Relaxed crystal structures

Nd2Fe4Co13 (R3m), relaxed in r2SCAN:
{"group": "R3m", "cell": {"a": 8.399, "c": 12.327}, "sites": [["Nd", "3a", 0, 0, 0], ["Nd", "3a", 0, 0, 0.3182], ["Fe", "3a", 0, 0, 0.5689], ["Fe", "9b", 0.17, 0.83, 0.4941], ["Co", "3a", 0, 0, 0.756], ["Co", "9b", 0.1679, 0.8321, 0.8317], ["Co", "9b", 0.1685, 0.8315, 0.1515], ["Co", "18c", 0.0488, 0.3807, 0.3266]]}
